Relaxed structures from a DFT study of the gas-phase reaction HfCpCl3 + Si(OH)2(OSiH3)2 → Hf(OSi(OH)(OSiH3)2)CpCl2 + HCl; second reactant: a molecular model of a geminal silanol, surface modeled: silica

They can include metastable forms and fragments. Learned potentials proposed many of the starting structures.

The reactants' complex (5 C, 3 Cl, 13 H, 1 Hf, 4 O and 3 Si atoms, singlet), relaxed in ωB97X-D3(BJ):
29
pbc="F F F"
Hf 2.146 -0.032 -0.17
C 2.805 -0.571 -2.491
H 3.679 -1.204 -2.629
C 1.467 -1.016 -2.347
H 1.132 -2.052 -2.357
C 0.646 0.123 -2.144
H -0.428 0.112 -1.962
C 1.476 1.271 -2.162
H 1.155 2.3 -1.999
C 2.812 0.843 -2.371
H 3.694 1.483 -2.392
Cl 1.07 -2.034 0.729
Cl 2.797 2.104 0.79
Cl 4.279 -0.939 0.32
O 0.252 0.823 0.805
H 0.508 1.698 1.137
Si -1.208 0.204 1.359
O -1.027 -0.676 2.708
H -0.419 -1.425 2.65
O -2.076 1.505 1.747
Si -3.198 1.891 2.897
H -2.522 2.137 4.193
H -3.889 3.12 2.442
H -4.173 0.781 3.036
O -1.852 -0.591 0.119
Si -2.193 -2.133 -0.36
H -3.613 -2.157 -0.789
H -1.989 -3.085 0.756
H -1.329 -2.48 -1.513
